Relaxed structures from a DFT study of CH3N(C)CH2CH2N(C)CH2 adsorbed on Al/Co-terminated CoAl(110)

They can include metastable forms and reference structures, such as a clean host or a free molecule. Learned potentials proposed many of the starting structures, and made any amorphous part.

A slab (Al32C6Co32H9N2), relaxed in rev-vdW-DF2 with the first 32 atoms held:
81
Lattice="9.8332 0 0 -3.2777 9.2708 0 0 0 22.5" pbc="T T F"
Al 0 0 6
Co 2.458 0 6
Al 4.917 0 6
Co 7.375 0 6
Co -0.819 2.318 6
Al 1.639 2.318 6
Co 4.097 2.318 6
Al 6.555 2.318 6
Al -1.639 4.635 6
Co 0.819 4.635 6
Al 3.278 4.635 6
Co 5.736 4.635 6
Co -2.458 6.953 6
Al 0 6.953 6
Co 2.458 6.953 6
Al 4.917 6.953 6
Co 0.819 1.159 8.007
Al 3.278 1.159 8.007
Co 5.736 1.159 8.007
Al 8.194 1.159 8.007
Al 0 3.477 8.007
Co 2.458 3.477 8.007
Al 4.917 3.477 8.007
Co 7.375 3.477 8.007
Co -0.819 5.794 8.007
Al 1.639 5.794 8.007
Co 4.097 5.794 8.007
Al 6.555 5.794 8.007
Al -1.639 8.112 8.007
Co 0.819 8.112 8.007
Al 3.278 8.112 8.007
Co 5.736 8.112 8.007
Al 4.928 0.01 10.009
Al 9.819 0.011 9.985
Co -0.804 2.316 10.021
Al 1.643 2.318 10.024
Co 4.094 2.316 9.998
Al 6.551 2.321 10.024
Al -1.632 4.636 10.036
Co 0.805 4.644 10.039
Al 3.284 4.632 10.024
Co 5.745 4.64 9.996
Al 0.005 6.932 9.993
Al 4.899 6.949 10.012
Co 7.368 6.946 9.996
Co 2.443 6.964 10.023
Co -0.806 9.267 9.984
Co 4.1 9.265 10.012
Co 7.383 3.487 11.945
Al -1.634 8.111 11.925
Co 0.758 1.044 12.038
Co 5.714 1.152 11.953
Co 2.469 3.452 11.961
Co 4.117 5.797 11.956
Co 0.787 8.045 12.005
Co 5.774 8.202 12.016
Al 3.263 1.147 12.09
Al 8.117 1.2 12.138
Al 0.03 3.422 12.13
Al 4.925 3.476 12.143
Al 1.712 5.741 12.137
Al 6.535 5.823 12.075
Al 3.288 8.108 12.139
Co -0.81 5.794 12.196
C -0.076 7.229 13.316
C -3.101 9.089 13.329
C -1.423 5.748 14.168
H 7.347 5.825 14.457
N -0.7 6.985 14.47
H 2.192 0.55 14.664
H -0.975 4.883 14.679
N -2.945 8.908 14.66
H 4.888 8.399 15.001
C -1.666 9.158 15.322
H 6.028 7.113 15.449
C 5.872 8.206 15.444
C -0.862 7.867 15.622
H 0.132 8.171 15.993
H 1.444 0.415 16.278
H -1.35 7.269 16.407
H 5.897 8.578 16.479

A slab (Al32C6Co32H9N2), relaxed in rev-vdW-DF2 with the first 32 atoms held:
81
Lattice="9.8332 0 0 -3.2777 9.2708 0 0 0 22.5" pbc="T T F"
Al 0 0 6
Co 2.458 0 6
Al 4.917 0 6
Co 7.375 0 6
Co -0.819 2.318 6
Al 1.639 2.318 6
Co 4.097 2.318 6
Al 6.555 2.318 6
Al -1.639 4.635 6
Co 0.819 4.635 6
Al 3.278 4.635 6
Co 5.736 4.635 6
Co -2.458 6.953 6
Al 0 6.953 6
Co 2.458 6.953 6
Al 4.917 6.953 6
Co 0.819 1.159 8.007
Al 3.278 1.159 8.007
Co 5.736 1.159 8.007
Al 8.194 1.159 8.007
Al 0 3.477 8.007
Co 2.458 3.477 8.007
Al 4.917 3.477 8.007
Co 7.375 3.477 8.007
Co -0.819 5.794 8.007
Al 1.639 5.794 8.007
Co 4.097 5.794 8.007
Al 6.555 5.794 8.007
Al -1.639 8.112 8.007
Co 0.819 8.112 8.007
Al 3.278 8.112 8.007
Co 5.736 8.112 8.007
Al 4.91 0.003 10.02
Co 7.383 0.004 9.997
Al 1.626 2.3 10.033
Co 4.067 2.334 10.012
Al 6.551 2.323 9.995
Co 9.01 2.311 9.995
Al -1.635 4.632 10.021
Co 0.847 4.611 10.014
Al 3.269 4.625 10.038
Co 5.709 4.664 10.02
Al 0.006 6.949 9.996
Co 2.488 6.937 10.018
Co -2.456 6.959 9.998
Al 4.933 6.976 10.004
Al -3.277 9.27 10.014
Co -0.824 9.266 9.995
Co 0.789 1.112 11.936
Co 5.74 1.212 11.928
Co 7.348 3.442 11.938
Co -0.774 5.812 11.929
Co 0.794 8.07 11.938
Al 4.924 3.488 12.048
Co 5.717 8.072 12.036
Al 3.308 1.089 12.108
Al -0.076 3.479 12.11
Al 1.648 5.79 12.063
Al 6.673 5.755 12.12
Co 4.24 6.012 12.124
Al 3.194 8.214 12.092
Al 8.185 1.138 12.154
Co 2.324 3.287 12.193
Al -1.653 8.093 12.155
C 3.32 4.682 13.025
C 4.928 7.117 13.405
C 2.355 3.127 14.24
N 3.163 4.339 14.319
H 2.881 2.257 14.668
H 1.376 3.251 14.733
N 4.831 7.181 14.74
H 6.33 8.631 14.853
H 2.79 6.786 15.117
H 4.904 4.594 15.488
C 3.846 4.924 15.461
C 3.781 6.462 15.485
C 5.551 8.209 15.498
H 4.864 9.018 15.803
H 3.347 4.536 16.362
H 6.004 7.761 16.396
H 3.868 6.786 16.531

A slab (Al32C6Co32H9N2), relaxed in rev-vdW-DF2 with the first 32 atoms held:
81
Lattice="9.8332 0 0 -3.2777 9.2708 0 0 0 22.5" pbc="T T F"
Al 0 0 6
Co 2.458 0 6
Al 4.917 0 6
Co 7.375 0 6
Co -0.819 2.318 6
Al 1.639 2.318 6
Co 4.097 2.318 6
Al 6.555 2.318 6
Al -1.639 4.635 6
Co 0.819 4.635 6
Al 3.278 4.635 6
Co 5.736 4.635 6
Co -2.458 6.953 6
Al 0 6.953 6
Co 2.458 6.953 6
Al 4.917 6.953 6
Co 0.819 1.159 8.007
Al 3.278 1.159 8.007
Co 5.736 1.159 8.007
Al 8.194 1.159 8.007
Al 0 3.477 8.007
Co 2.458 3.477 8.007
Al 4.917 3.477 8.007
Co 7.375 3.477 8.007
Co -0.819 5.794 8.007
Al 1.639 5.794 8.007
Co 4.097 5.794 8.007
Al 6.555 5.794 8.007
Al -1.639 8.112 8.007
Co 0.819 8.112 8.007
Al 3.278 8.112 8.007
Co 5.736 8.112 8.007
Al 9.827 0.002 10.044
Co -0.82 2.325 9.991
Al 1.656 2.274 10.016
Co 4.097 2.321 10.001
Al 6.554 2.305 10.022
Co 0.838 4.644 9.971
Al 3.303 4.65 9.966
Co 5.744 4.631 10.016
Al -1.638 4.655 9.994
Co -2.455 6.948 10.03
Co 2.453 6.949 10.004
Al 4.91 6.957 10.028
Co -0.85 9.266 10.04
Al 1.63 9.269 10.011
Co 4.097 9.265 9.999
Al -0.021 6.956 10.052
Al 0.227 3.423 11.908
Co 2.602 3.574 11.928
Co 5.727 1.105 11.954
Co 7.463 3.559 11.987
Co 4.012 5.681 12.039
Co 5.715 8.112 11.96
Co 0.821 8.159 11.963
Co 0.757 1.124 12.096
Al 3.264 1.192 12.133
Al 8.161 1.188 12.085
Al 5.028 3.409 12.124
Co -0.918 5.632 12.115
Al 6.445 5.826 12.123
Al 1.538 5.867 12.06
Al -1.636 8.064 12.168
Al 3.277 8.071 12.151
C -1.18 4.119 13.252
C 3.081 4.683 13.31
C -0.222 1.878 13.897
N -0.291 3.374 14.024
H 8.659 1.471 14.304
H 0.571 1.498 14.555
N 2.822 4.715 14.624
H 2.193 2.737 14.771
H 3.969 6.431 14.908
C 0.442 3.999 15.147
H 0.266 5.083 15.066
C 1.955 3.703 15.24
C 3.321 5.774 15.501
H 2.485 6.364 15.914
H -0.043 3.641 16.073
H 2.227 3.643 16.305
H 3.896 5.338 16.334

A slab (Al32C6Co32H9N2), relaxed in rev-vdW-DF2 with the first 32 atoms held:
81
Lattice="9.8332 0 0 -3.2777 9.2708 0 0 0 22.5" pbc="T T F"
Al 0 0 6
Co 2.458 0 6
Al 4.917 0 6
Co 7.375 0 6
Co -0.819 2.318 6
Al 1.639 2.318 6
Co 4.097 2.318 6
Al 6.555 2.318 6
Al -1.639 4.635 6
Co 0.819 4.635 6
Al 3.278 4.635 6
Co 5.736 4.635 6
Co -2.458 6.953 6
Al 0 6.953 6
Co 2.458 6.953 6
Al 4.917 6.953 6
Co 0.819 1.159 8.007
Al 3.278 1.159 8.007
Co 5.736 1.159 8.007
Al 8.194 1.159 8.007
Al 0 3.477 8.007
Co 2.458 3.477 8.007
Al 4.917 3.477 8.007
Co 7.375 3.477 8.007
Co -0.819 5.794 8.007
Al 1.639 5.794 8.007
Co 4.097 5.794 8.007
Al 6.555 5.794 8.007
Al -1.639 8.112 8.007
Co 0.819 8.112 8.007
Al 3.278 8.112 8.007
Co 5.736 8.112 8.007
Al 0.009 0.01 10.037
Co 2.432 0.025 10.014
Al 4.913 0.004 10.021
Co -0.789 2.301 10.012
Al 1.652 2.336 10.033
Co 4.101 2.325 9.995
Al 6.56 2.313 9.995
Al -1.633 4.633 10.02
Co 0.824 4.641 9.995
Al 3.277 4.637 10.014
Co 5.728 4.632 9.997
Co 2.457 6.947 9.998
Al 4.9 6.93 10.004
Al -0.005 6.957 9.996
Co 7.345 6.969 10.018
Co 4.124 9.242 10.021
Co 5.764 1.193 11.937
Co 7.371 3.423 11.928
Co 2.489 3.523 11.936
Co -0.794 5.836 11.938
Co 0.774 8.094 11.929
Al 8.187 1.147 12.048
Co 4.116 5.834 12.036
Al 3.354 1.156 12.109
Al -0.03 3.546 12.107
Al 6.64 5.691 12.092
Co 5.595 7.894 12.124
Al -1.646 8.116 12.063
Al 3.161 8.151 12.12
Co 0.953 1.348 12.193
Al 4.926 3.498 12.154
Al 1.653 5.813 12.156
C 6.514 9.224 13.026
C 4.905 6.79 13.405
C 0.923 1.509 14.239
N 0.117 0.296 14.319
H 1.902 1.39 14.733
H 0.394 2.379 14.665
N 5.002 6.726 14.74
H 3.497 5.282 14.853
H 7.044 7.116 15.115
H 8.213 0.041 15.493
C 4.28 5.699 15.496
C 6.055 7.443 15.484
C 5.992 8.981 15.462
H 4.964 4.885 15.795
H 9.772 0.096 16.362
H 3.831 6.145 16.397
H 5.969 7.119 16.531
